Relaxed surfaces of Ba2Sc2O5 (P4/mmm)

Miller indices refer to the conventional cell with roughly a = 4.1 Å, c = 8.2 Å. A slab's termination, or an adsorbate's site, needn't be the most stable one. Unless it was free, the lattice is the bulk crystal's, which may come from another functional.

A (102) slab (8 Ba, 20 O and 8 Sc atoms), relaxed in PBEsol with the first 12 atoms held:
36
Lattice="4.1166 0 0 0 11.5793 0 0 0 27.7306" pbc="T T F"
O 0 8.446 12.242
O 0 11.515 12.418
O 0 3.005 12.594
O 2.058 6.982 13.689
Sc 0 1.31 13.808
Ba 2.058 4.262 13.865
Sc 0 7.213 13.922
Ba 2.058 10.051 13.865
O 2.058 1.541 14.041
O 0 5.519 15.137
O 0 8.588 15.313
O 0 0.078 15.489
O 2.058 0.926 7.679
Sc 0 1.229 8.193
Ba 2.058 10.071 8.187
O 0 11.011 9.067
O 0 2.455 9.618
O 0 6.015 10.041
O 2.058 9.849 10.647
Sc 0 4.208 10.713
Ba 2.058 7.023 10.949
Sc 0 10.056 11.076
Ba 2.058 1.652 11.183
O 2.058 4.298 11.157
O 2.058 4.004 16.586
Ba 2.058 7.173 16.732
Ba 2.058 1.207 16.76
Sc 0 4.251 16.759
Sc 0 9.905 16.763
O 2.058 10.133 16.863
O 0 2.646 18.052
O 0 8.343 18.138
O 0 5.479 18.302
Ba 2.058 4.025 19.232
Sc 0 7.036 19.509
O 2.058 6.647 19.939

A (001) slab (8 Ba, 20 O and 8 Sc atoms), relaxed in PBEsol:
36
Lattice="4.1166 0 0 0 8.2332 0 0 0 32.0843" pbc="T T F"
Ba 2.058 2.058 8.156
O 0 2.058 9.362
O 2.058 0.109 9.671
O 2.058 4.007 9.671
Sc 0 4.187 10.009
Sc 0 8.163 10.009
O 0 6.175 10.19
Ba 2.058 6.175 11.935
O 0 0.212 11.957
O 0 3.904 11.957
Ba 2.058 2.058 12.101
Sc 0 0.012 13.908
Sc 0 4.105 13.908
O 2.058 0.017 14.241
O 2.058 4.1 14.241
O 0 6.175 14.154
O 0 2.058 14.361
Ba 2.058 6.175 16.001
Ba 2.058 2.058 16.084
O 0 6.175 17.723
O 2.058 4.133 17.843
O 2.058 8.216 17.843
O 0 2.058 17.93
Sc 0 4.128 18.176
Sc 0 8.222 18.176
Ba 2.058 6.175 19.983
Ba 2.058 2.058 20.149
O 0 4.329 20.127
O 0 8.021 20.127
O 0 2.058 21.894
Sc 0 0.071 22.076
Sc 0 4.046 22.076
O 2.058 4.226 22.413
O 2.058 8.124 22.413
O 0 6.175 22.722
Ba 2.058 6.175 23.928

A (210) slab (12 Ba, 30 O and 12 Sc atoms), relaxed in PBEsol with the first 22 atoms held:
54
Lattice="8.1421 0 0 0 9.2049 0 0 0 26.8459" pbc="T T F"
O 1.788 0 11.582
O 6.354 0 11.582
Ba 0 4.602 11.582
Ba 4.071 4.602 11.582
O 1.788 2.761 12.502
O 6.354 2.761 12.502
Sc 2.116 7.364 12.502
O 4.071 7.364 12.502
Sc 6.026 7.364 12.502
Ba 0 0.92 13.423
Ba 4.071 0.92 13.423
O 1.788 5.523 13.423
O 6.354 5.523 13.423
Sc 2.116 3.682 14.343
O 4.071 3.682 14.343
Sc 6.026 3.682 14.343
O 1.788 8.284 14.343
O 6.354 8.284 14.343
O 1.788 1.841 15.264
O 6.354 1.841 15.264
Ba 0 6.443 15.264
Ba 4.071 6.443 15.264
Ba 4.071 2.449 8.148
O 0 5.906 8.482
O 4.071 5.691 8.619
O 2.307 0.799 8.907
O 5.836 0.799 8.907
Sc 1.972 5.449 8.97
Sc 6.171 5.45 8.97
Ba 0 8.403 9.511
O 2.047 3.677 9.709
O 6.095 3.677 9.709
Ba 4.071 8.289 9.786
O 1.865 6.504 10.617
O 6.277 6.504 10.617
Sc 2.146 1.79 10.657
Sc 5.996 1.79 10.657
O 4.071 1.908 10.898
O 4.071 0.109 16.054
Sc 2.14 0.021 16.219
Sc 6.002 0.021 16.219
O 1.908 4.548 16.229
O 6.234 4.548 16.228
Ba 4.071 2.711 17.027
O 1.773 7.349 17.113
O 6.369 7.349 17.113
Ba 0 2.713 17.193
O 1.563 0.886 17.916
O 6.579 0.886 17.916
Sc 2.002 5.6 17.871
Sc 6.141 5.6 17.871
O 4.071 5.212 18.119
O 0 5.35 18.458
Ba 0 8.472 18.852
